Relaxed structures: Ia-3 Dy2O3(110) on Fm-3m Cs2PbCl6(110)

2 cells of Dy2O3(110) on 2 of Cs2PbCl6(110), with [001] along [001]; the film is strained by −1.8% and −1.8% in the plane and +1.7% along its normal. The learned potential PET-MAD placed the film on the substrate, for up to three pairs of terminations. DFT then relaxed up to 6 Å on each side of the interface, with the rest of the substrate held and the rest of the film rigid, and the same atoms of each slab alone.

The interface (60 Cl, 20 Cs, 80 Dy, 120 O and 10 Pb atoms), relaxed in r2SCAN+rVV10:
290
Lattice="0 10.3765 0 -14.6746 0 0 0 0 51.2" pbc="T T F"
Cl -9.194 -0.001 6.694
Cl -1.857 -0.001 6.694
Cl -12.832 10.371 6.693
Cl -5.494 10.371 6.693
Pb -7.343 10.374 8.389
Pb -0.005 10.374 8.389
Cs -11.009 2.471 8.534
Cl -7.342 2.543 8.467
Cs -3.672 2.471 8.534
Cl -0.005 2.543 8.467
Cl -7.348 7.827 8.466
Cl -0.011 7.827 8.466
Cs -11.007 7.899 8.529
Cs -3.67 7.899 8.529
Cl -12.909 10.373 10.25
Cl -5.572 10.373 10.25
Cl -12.785 5.188 10.299
Cl -9.234 5.185 10.295
Cl -5.448 5.188 10.299
Cl -1.897 5.185 10.295
Cl -9.11 10.373 10.253
Cl -1.772 10.373 10.253
Cl -11.006 2.644 12.125
Cs -7.337 2.594 12.125
Cl -3.669 2.644 12.125
Cs 0 2.594 12.125
Pb -11.006 5.188 12.125
Pb -3.669 5.188 12.125
Cl -11.006 7.732 12.125
Cl -3.669 7.732 12.125
Cs -7.337 7.782 12.125
Cs 0 7.782 12.125
Cl -12.805 5.188 13.924
Cl -9.207 5.188 13.924
Cl -5.468 5.188 13.924
Cl -1.87 5.188 13.924
Cl -12.876 0 13.995
Cl -9.136 0 13.995
Cl -5.538 0 13.995
Cl -1.799 0 13.995
Pb -7.337 0 15.794
Pb 0 0 15.794
Cl -7.337 2.544 15.794
Cl 0 2.544 15.794
Cs -11.006 2.594 15.794
Cs -3.669 2.594 15.794
Cs -11.006 7.782 15.794
Cl -7.337 7.832 15.794
Cs -3.669 7.782 15.794
Cl 0 7.832 15.794
Cl -12.876 0 17.593
Cl -9.136 0 17.593
Cl -5.538 0 17.593
Cl -1.799 0 17.593
Cl -12.805 5.188 17.664
Cl -9.207 5.188 17.664
Cl -5.468 5.188 17.664
Cl -1.87 5.188 17.664
Cl -10.969 7.733 19.444
Cs -7.336 7.803 19.443
Cs -0.026 7.865 19.412
Cs -7.357 2.602 19.461
Cl -3.649 2.637 19.513
Cl -11.025 2.666 19.523
Pb -11.017 5.198 19.454
Pb -3.661 5.162 19.472
Cl -3.715 7.708 19.462
Cs -0.014 2.473 19.591
Cl -12.804 10.262 21.183
Cl -5.439 5.121 21.322
Cl -9.227 5.193 21.301
Cl -1.862 5.231 21.302
Cl -12.853 5.266 21.251
Cl -1.93 10.308 21.301
Cl -9.17 0.243 21.82
Cl -5.703 0.451 21.768
Cl -7.165 7.702 22.93
Cs -11.136 7.824 22.988
Cs -3.595 7.905 22.965
Cl -14.666 2.539 23.168
Cs -11.202 2.787 23.164
Pb -14.626 10.283 23.241
Cs -3.406 2.523 23.395
Pb -7.388 10.152 23.581
Cl -7.683 2.208 24.727
Cl -12.27 0.107 24.767
Cl -14.57 7.288 25.133
Cl -5.308 9.953 25.063
Cl -2.089 10.208 25.121
Cl -9.168 9.415 25.215
Dy -9.344 1.261 27.027
O -14.504 2.464 26.974
O -10.996 2.736 26.958
Dy -1.936 6.467 27.022
O -7.143 7.654 26.973
O -3.698 7.816 26.993
O -10.857 7.09 27.127
Dy -12.703 1.211 27.221
O -3.494 2.072 27.167
Dy -5.461 1.232 27.334
Dy -12.891 6.429 27.301
Dy -5.412 6.384 27.301
O -7.438 0.341 27.526
Dy -1.516 1.161 27.462
O -7.073 4.94 27.524
O -3.533 5.108 27.477
O -0.149 5.335 27.496
Dy -8.837 6.382 27.508
O -14.353 10.226 27.654
O -10.877 10.369 27.737
Dy -7.05 8.979 28.781
O -5.641 2.654 28.948
Dy -14.38 3.722 28.851
O -1.646 7.38 28.946
O -13.021 7.812 28.909
O -9.006 2.222 28.964
Dy -3.565 3.483 28.999
O -12.476 5.064 28.972
Dy -10.936 8.631 29.02
O -5.101 10.244 28.963
Dy -10.92 3.463 29.067
Dy -3.576 8.624 29.069
O -1.557 2.599 29.247
O -9.391 5.054 29.233
O -5.486 7.349 29.247
O -8.886 7.8 29.209
O -2.069 10.217 29.222
O -12.789 2.178 29.252
Dy -7.484 3.819 29.367
Dy -0.147 9.031 29.394
O -3.527 5.033 30.659
O -10.868 10.183 30.686
Dy -5.65 1.167 30.758
O -0.079 4.851 30.789
Dy -12.989 6.34 30.755
O -7.405 10.028 30.771
O -7.102 5.359 30.944
O -14.448 0.18 30.961
Dy -9.099 1.164 30.973
Dy -1.777 1.197 31.006
Dy -9.097 6.384 31.013
Dy -1.752 6.36 30.995
O -3.754 2.237 31.067
O -11.088 7.41 31.056
Dy -12.516 1.207 31.249
O -10.751 2.694 31.235
O -3.419 7.889 31.223
O -7.311 2.516 31.326
Dy -5.188 6.397 31.262
O -14.642 7.71 31.324
Dy -3.366 3.781 32.641
Dy -10.704 8.97 32.641
O -5.329 0.202 32.75
O -9.315 4.929 32.738
O -12.666 5.39 32.75
O -1.978 10.117 32.738
O -1.441 2.53 32.805
O -8.778 7.718 32.805
Dy -14.594 4.135 32.9
Dy -7.255 4.097 32.897
Dy -14.592 9.285 32.897
Dy -7.256 9.323 32.9
O -9.186 0.202 33.047
O -13.072 2.528 32.995
O -1.848 5.39 33.047
O -5.734 7.716 32.995
O -5.2 4.925 33.06
O -12.537 10.114 33.06
Dy -11.146 3.778 33.156
Dy -3.809 8.966 33.156
Dy -1.971 1.211 34.544
O -7.198 2.526 34.477
Dy -9.309 6.399 34.544
O -14.535 7.714 34.477
O -3.745 2.696 34.567
O -11.082 7.885 34.567
O -10.775 2.221 34.722
O -3.438 7.409 34.722
Dy -12.759 1.185 34.8
Dy -5.422 1.188 34.799
Dy -12.76 6.376 34.799
Dy -5.422 6.374 34.8
O -0.071 0.154 34.879
O -7.409 5.342 34.879
O -14.437 4.866 35.031
O -7.1 10.055 35.031
Dy -8.873 1.164 35.055
O -10.988 5.037 35.121
Dy -1.536 6.352 35.055
O -3.65 10.225 35.121
Dy -7.037 3.783 36.443
Dy -14.375 8.972 36.443
O -12.981 2.636 36.539
O -5.644 7.825 36.539
O -1.659 2.174 36.553
O -5.109 5.032 36.605
O -8.996 7.362 36.553
O -12.447 10.22 36.605
Dy -3.589 3.427 36.7
Dy -10.927 3.467 36.701
Dy -10.926 8.616 36.7
Dy -3.59 8.656 36.701
O -5.516 2.17 36.849
O -2.067 5.033 36.797
O -12.853 7.359 36.849
O -9.404 10.222 36.797
O -8.869 2.636 36.861
O -1.531 7.825 36.861
Dy -0.14 3.784 36.958
Dy -7.477 8.973 36.958
Dy -12.976 1.161 38.346
O -10.864 5.035 38.28
Dy -5.638 6.349 38.346
O -3.527 10.224 38.28
O -7.414 4.866 38.37
O -0.077 10.054 38.37
O -7.107 0.157 38.524
O -14.445 5.345 38.524
Dy -9.091 1.19 38.602
Dy -1.752 1.187 38.601
Dy -9.089 6.375 38.601
Dy -1.754 6.379 38.602
O -11.077 2.22 38.682
O -3.74 7.409 38.682
O -3.429 2.696 38.834
O -10.766 7.884 38.834
Dy -5.203 1.213 38.857
O -14.653 2.527 38.922
Dy -12.541 6.401 38.857
O -7.316 7.716 38.922
O -12.65 0.187 40.346
Dy -10.701 3.801 40.252
O -1.973 4.912 40.329
O -5.313 5.375 40.346
Dy -3.364 8.989 40.252
O -9.31 10.1 40.329
O -8.77 2.536 40.396
O -1.433 7.724 40.396
Dy -14.576 4.091 40.506
Dy -7.258 4.138 40.491
Dy -14.595 9.326 40.491
Dy -7.239 9.279 40.506
O -5.732 2.533 40.607
O -13.069 7.721 40.607
O -1.846 0.237 40.686
Dy -3.815 3.763 40.733
O -12.536 4.944 40.668
O -9.183 5.425 40.686
Dy -11.152 8.951 40.733
O -5.199 10.132 40.668
Dy -9.282 1.192 42.135
O -14.509 2.508 42.114
O -11.071 2.666 42.135
Dy -1.945 6.38 42.135
O -7.171 7.696 42.114
O -3.734 7.854 42.135
Dy -12.751 1.16 42.433
O -3.448 2.23 42.373
Dy -5.414 6.349 42.433
O -10.786 7.418 42.373
O -7.41 0.12 42.47
Dy -5.453 1.174 42.508
O -0.073 5.308 42.47
Dy -12.79 6.362 42.508
O -7.102 4.817 42.639
O -14.44 10.005 42.639
O -3.626 5.022 42.738
O -10.963 10.21 42.738
Dy -1.548 1.153 42.785
Dy -8.885 6.341 42.785
Dy -14.287 3.685 43.992
O -12.432 4.898 44.034
Dy -6.95 8.874 43.992
O -5.095 10.086 44.034
O -8.974 2.159 44.098
O -1.636 7.348 44.098
O -5.593 2.735 44.241
Dy -10.932 3.39 44.203
Dy -3.568 3.457 44.165
O -12.93 7.923 44.241
Dy -10.905 8.645 44.165
Dy -3.595 8.578 44.203
O -12.768 2.112 44.416
O -1.564 2.845 44.443
Dy -7.556 3.667 44.413
O -9.32 4.932 44.385
O -5.431 7.301 44.416
O -8.901 8.034 44.443
Dy -0.219 8.855 44.413
O -1.983 10.12 44.385

The strained slab of Ia-3 Dy2O3(110) alone (80 Dy and 120 O atoms), relaxed in r2SCAN+rVV10:
200
Lattice="0 10.3765 0 -14.6746 0 0 0 0 30.72" pbc="T T F"
O -14.509 2.46 6.614
O -7.172 7.648 6.614
O -11.043 2.669 6.684
O -3.705 7.857 6.684
Dy -9.405 1.226 6.784
O -3.449 1.941 6.823
Dy -2.068 6.414 6.784
O -10.787 7.129 6.823
O -7.42 0.317 6.872
O -0.082 5.505 6.872
Dy -12.792 1.205 6.986
Dy -5.435 1.227 7.034
Dy -12.772 6.416 7.034
Dy -5.454 6.393 6.986
Dy -1.467 1.175 7.189
O -7.065 4.879 7.189
Dy -8.805 6.363 7.189
O -14.403 10.067 7.189
O -3.585 5.079 7.267
O -10.923 10.268 7.267
Dy -14.421 3.816 8.348
Dy -7.084 9.004 8.348
O -5.647 2.605 8.618
O -12.491 5.045 8.633
O -12.985 7.793 8.618
O -5.154 10.233 8.633
O -9.022 2.152 8.656
Dy -3.572 3.43 8.695
O -1.685 7.341 8.656
Dy -10.909 8.618 8.695
Dy -10.941 3.442 8.757
Dy -3.604 8.631 8.757
O -12.875 2.191 8.921
O -1.523 2.6 8.895
O -9.403 5.013 8.914
O -5.537 7.379 8.921
O -8.86 7.788 8.895
O -2.066 10.201 8.914
Dy -7.493 3.797 9.029
Dy -0.155 8.986 9.029
O -3.54 4.998 10.34
O -10.878 10.187 10.34
Dy -5.664 1.137 10.445
O -0.091 4.836 10.418
Dy -13.001 6.326 10.445
O -7.429 10.024 10.418
O -14.443 0.136 10.604
O -7.106 5.324 10.604
Dy -9.104 1.154 10.688
Dy -1.756 1.18 10.682
O -3.746 2.2 10.736
Dy -1.767 6.342 10.688
Dy -9.093 6.368 10.682
O -11.083 7.388 10.736
Dy -12.54 1.192 10.922
O -10.779 2.679 10.9
Dy -5.203 6.381 10.922
O -3.441 7.868 10.9
O -7.312 2.496 11.001
O -14.649 7.684 11.001
Dy -3.374 3.759 12.313
Dy -10.712 8.948 12.313
O -5.337 0.18 12.421
O -9.323 4.907 12.409
O -12.674 5.368 12.421
O -1.985 10.095 12.409
O -1.449 2.508 12.476
O -8.786 7.696 12.476
Dy -14.601 4.113 12.571
Dy -7.263 4.075 12.569
Dy -14.6 9.263 12.569
Dy -7.264 9.301 12.571
O -9.194 0.18 12.718
O -13.08 2.506 12.666
O -5.208 4.903 12.731
O -1.856 5.368 12.718
O -5.742 7.694 12.666
O -12.545 10.092 12.731
Dy -11.154 3.756 12.827
Dy -3.817 8.944 12.827
O -7.206 2.504 14.148
O -14.543 7.692 14.148
Dy -1.979 1.189 14.216
O -3.753 2.675 14.238
Dy -9.317 6.377 14.216
O -11.09 7.863 14.238
O -10.783 2.199 14.394
O -3.446 7.387 14.394
Dy -12.767 1.163 14.471
Dy -5.43 1.166 14.471
Dy -12.768 6.354 14.471
Dy -5.43 6.352 14.471
O -0.079 0.132 14.551
O -7.417 5.32 14.551
Dy -8.881 1.142 14.726
O -14.445 4.844 14.703
Dy -1.544 6.33 14.726
O -7.108 10.033 14.703
O -10.995 5.015 14.793
O -3.658 10.203 14.793
Dy -7.045 3.761 16.115
Dy -14.383 8.95 16.115
O -1.667 2.152 16.225
O -12.989 2.614 16.211
O -9.004 7.34 16.225
O -5.652 7.803 16.211
O -5.117 5.01 16.277
O -12.454 10.198 16.277
Dy -10.935 3.445 16.372
Dy -3.596 3.405 16.371
Dy -10.934 8.594 16.371
Dy -3.598 8.634 16.372
O -5.524 2.148 16.521
O -8.877 2.614 16.533
O -2.075 5.011 16.468
O -12.861 7.337 16.521
O -1.539 7.803 16.533
O -9.412 10.2 16.468
Dy -0.148 3.762 16.63
Dy -7.485 8.951 16.63
Dy -12.984 1.139 18.017
O -7.422 4.844 18.041
O -10.872 5.013 17.951
Dy -5.646 6.327 18.017
O -0.085 10.032 18.041
O -3.535 10.202 17.951
O -7.115 0.135 18.195
O -14.453 5.323 18.195
Dy -9.099 1.169 18.274
Dy -1.76 1.165 18.273
Dy -9.097 6.353 18.273
Dy -1.762 6.357 18.274
O -11.085 2.199 18.353
O -3.748 7.387 18.353
Dy -5.211 1.191 18.528
O -3.437 2.674 18.506
Dy -12.549 6.379 18.528
O -10.774 7.862 18.506
O -14.661 2.505 18.594
O -7.324 7.694 18.594
Dy -10.709 3.779 19.923
Dy -3.372 8.967 19.923
O -12.658 0.165 20.018
O -1.981 4.89 20.001
O -5.321 5.354 20.018
O -9.318 10.078 20.001
O -8.778 2.514 20.067
O -1.441 7.702 20.067
Dy -14.584 4.069 20.177
Dy -7.266 4.116 20.163
Dy -14.603 9.304 20.163
Dy -7.247 9.257 20.177
O -5.74 2.511 20.278
O -12.544 4.922 20.34
O -13.077 7.699 20.278
O -5.206 10.11 20.34
O -1.854 0.215 20.358
Dy -3.823 3.741 20.404
O -9.191 5.403 20.358
Dy -11.16 8.929 20.404
Dy -9.29 1.17 21.806
O -14.517 2.486 21.786
O -11.079 2.644 21.807
Dy -1.953 6.358 21.806
O -7.179 7.674 21.786
O -3.742 7.832 21.807
O -3.456 2.208 22.045
O -10.793 7.396 22.045
O -7.418 0.098 22.141
Dy -12.759 1.138 22.104
O -0.081 5.286 22.141
Dy -5.421 6.327 22.104
Dy -5.461 1.152 22.179
Dy -12.798 6.34 22.179
O -7.11 4.795 22.311
O -14.447 9.983 22.311
O -3.634 5 22.41
O -10.971 10.188 22.41
Dy -1.556 1.131 22.456
Dy -8.893 6.319 22.456
Dy -14.295 3.663 23.664
O -12.44 4.876 23.706
Dy -6.958 8.852 23.664
O -5.103 10.065 23.706
O -8.982 2.137 23.77
Dy -3.576 3.435 23.836
O -1.644 7.326 23.77
Dy -10.913 8.623 23.836
O -5.601 2.713 23.913
Dy -10.94 3.368 23.874
O -12.938 7.901 23.913
Dy -3.603 8.556 23.874
O -12.776 2.09 24.087
O -1.572 2.824 24.114
Dy -7.564 3.645 24.085
O -9.328 4.91 24.057
O -5.439 7.278 24.087
O -8.909 8.012 24.114
Dy -0.227 8.833 24.085
O -1.991 10.098 24.057

The strained slab of Ia-3 Dy2O3(110) alone (80 Dy and 120 O atoms), relaxed in r2SCAN+rVV10:
200
Lattice="0 10.3765 0 -14.6746 0 0 0 0 30.72" pbc="T T F"
O -7.131 1.277 6.644
O -3.668 1.999 6.631
O -14.468 6.465 6.644
O -11.006 7.187 6.631
Dy -12.351 2.857 6.651
O -10.568 4.106 6.689
Dy -5.014 8.045 6.651
O -3.231 9.294 6.689
O -14.307 1.904 6.839
O -6.97 7.092 6.838
Dy -8.97 2.551 6.869
Dy -1.66 2.622 6.906
Dy -1.632 7.739 6.869
Dy -8.997 7.81 6.906
O -10.951 1.349 6.979
O -7.478 4.061 7.04
O -3.614 6.537 6.979
O -0.141 9.249 7.04
Dy -5.617 2.849 7.086
Dy -12.954 8.037 7.086
Dy -3.679 0.327 8.278
O -1.605 4.191 8.319
Dy -11.017 5.515 8.278
O -8.942 9.379 8.319
O -12.794 3.989 8.423
O -5.456 9.177 8.423
Dy -14.435 0.351 8.547
Dy -7.098 5.539 8.547
Dy -7.151 0.323 8.63
O -5.152 4.468 8.59
Dy -14.488 5.512 8.63
O -12.489 9.656 8.59
O -1.776 1.411 8.682
O -9.113 6.6 8.682
Dy -10.618 0.355 8.931
O -5.402 1.675 8.944
O -8.824 1.829 8.922
Dy -3.281 5.543 8.931
O -12.739 6.864 8.944
O -1.487 7.018 8.922
Dy -1.404 2.932 10.323
Dy -8.741 8.12 10.323
O -7.366 4.116 10.38
O -10.71 4.59 10.367
O -0.029 9.304 10.38
O -3.373 9.779 10.367
O -14.164 1.703 10.457
O -6.827 6.891 10.457
Dy -12.639 3.305 10.564
Dy -5.327 3.266 10.552
Dy -12.665 8.454 10.552
Dy -5.301 8.493 10.563
O -11.129 1.701 10.653
O -3.256 4.078 10.725
O -14.592 4.541 10.704
O -3.791 6.889 10.653
O -10.593 9.266 10.725
O -7.255 9.73 10.704
Dy -9.202 2.971 10.805
Dy -1.864 8.16 10.805
O -5.248 1.694 12.124
O -12.585 6.882 12.124
Dy -0.022 0.379 12.192
O -1.795 1.865 12.214
Dy -7.359 5.567 12.192
O -9.133 7.053 12.214
Dy -10.809 0.354 12.447
Dy -3.473 0.356 12.447
O -8.825 1.389 12.37
Dy -10.81 5.544 12.447
Dy -3.472 5.542 12.447
O -1.488 6.577 12.37
O -5.459 4.51 12.527
O -12.796 9.698 12.527
Dy -6.923 0.332 12.702
O -12.487 4.034 12.679
Dy -14.261 5.521 12.702
O -5.15 9.223 12.679
O -9.038 4.205 12.769
O -1.7 9.393 12.769
Dy -5.088 2.952 14.091
Dy -12.425 8.14 14.091
O -14.383 1.342 14.201
O -11.031 1.804 14.187
O -7.046 6.53 14.201
O -3.694 6.993 14.187
Dy -8.977 2.635 14.348
Dy -1.639 2.595 14.347
O -3.159 4.2 14.253
Dy -8.976 7.784 14.347
Dy -1.64 7.824 14.348
O -10.497 9.388 14.253
O -0.117 4.201 14.444
O -7.454 9.39 14.444
O -3.566 1.338 14.497
O -6.919 1.804 14.508
O -10.903 6.527 14.497
O -14.256 6.993 14.508
Dy -12.865 2.953 14.606
Dy -5.527 8.141 14.606
O -8.915 4.204 15.927
O -1.577 9.392 15.927
Dy -11.026 0.329 15.993
O -5.464 4.034 16.017
Dy -3.688 5.517 15.993
O -12.802 9.222 16.017
Dy -14.477 0.355 16.249
Dy -7.141 0.359 16.25
O -12.495 4.513 16.171
Dy -14.479 5.547 16.25
Dy -7.139 5.543 16.249
O -5.157 9.701 16.171
O -9.127 1.389 16.329
O -1.79 6.577 16.329
Dy -3.254 0.381 16.504
O -1.479 1.864 16.482
Dy -10.591 5.569 16.504
O -8.816 7.053 16.482
O -12.704 1.696 16.57
O -5.366 6.884 16.57
Dy -8.754 2.95 17.893
Dy -1.417 8.138 17.893
O -0.028 4.097 17.989
O -3.379 4.558 18.001
O -7.365 9.286 17.989
O -10.716 9.747 18.001
O -6.828 1.698 18.056
Dy -12.643 3.265 18.149
O -14.166 6.887 18.056
Dy -5.305 8.454 18.149
O -3.785 1.696 18.246
Dy -5.306 3.303 18.151
O -11.122 6.884 18.246
Dy -12.644 8.491 18.151
O -10.588 4.093 18.312
O -7.236 4.559 18.298
O -3.25 9.282 18.312
O -14.573 9.747 18.298
Dy -1.859 2.946 18.407
Dy -9.196 8.134 18.407
O -12.598 1.688 19.718
O -5.261 6.877 19.718
Dy -7.366 0.387 19.807
O -9.129 1.87 19.822
Dy -0.028 5.575 19.807
O -1.792 7.058 19.822
Dy -10.806 0.349 20.039
Dy -3.478 0.368 20.047
O -1.489 1.384 19.989
Dy -3.469 5.537 20.039
Dy -10.815 5.556 20.047
O -8.827 6.572 19.989
O -12.8 4.52 20.115
O -5.463 9.708 20.115
Dy -14.25 0.327 20.282
O -5.146 4.027 20.313
Dy -6.913 5.515 20.282
O -12.484 9.215 20.313
O -1.699 4.186 20.388
O -9.036 9.374 20.388
Dy -12.425 2.992 21.705
Dy -5.088 8.18 21.705
O -7.041 1.374 21.812
O -3.709 1.798 21.831
O -10.505 4.202 21.815
O -14.378 6.562 21.812
O -11.046 6.986 21.831
O -3.167 9.391 21.815
Dy -8.968 2.631 21.978
Dy -1.662 2.627 22.04
Dy -9 7.815 22.04
Dy -1.631 7.82 21.978
O -10.897 1.338 22.072
O -14.261 1.802 22.109
O -7.417 4.23 22.102
O -3.56 6.526 22.072
O -6.924 6.99 22.109
O -0.079 9.418 22.102
Dy -5.487 3.005 22.381
Dy -12.824 8.193 22.381
O -1.628 4.247 23.5
O -8.965 9.435 23.5
Dy -3.763 0.36 23.557
O -12.831 4.072 23.55
Dy -11.1 5.548 23.557
O -5.494 9.26 23.55
Dy -14.47 0.421 23.71
Dy -7.133 5.609 23.71
Dy -7.114 0.391 23.761
Dy -14.452 5.579 23.761
O -1.776 1.121 23.919
O -5.157 4.7 23.888
O -9.113 6.309 23.919
O -12.494 9.889 23.888
Dy -10.499 0.402 23.954
Dy -3.162 5.591 23.954
O -5.393 1.651 24.113
O -8.88 1.851 24.058
O -12.73 6.839 24.113
O -1.542 7.039 24.058
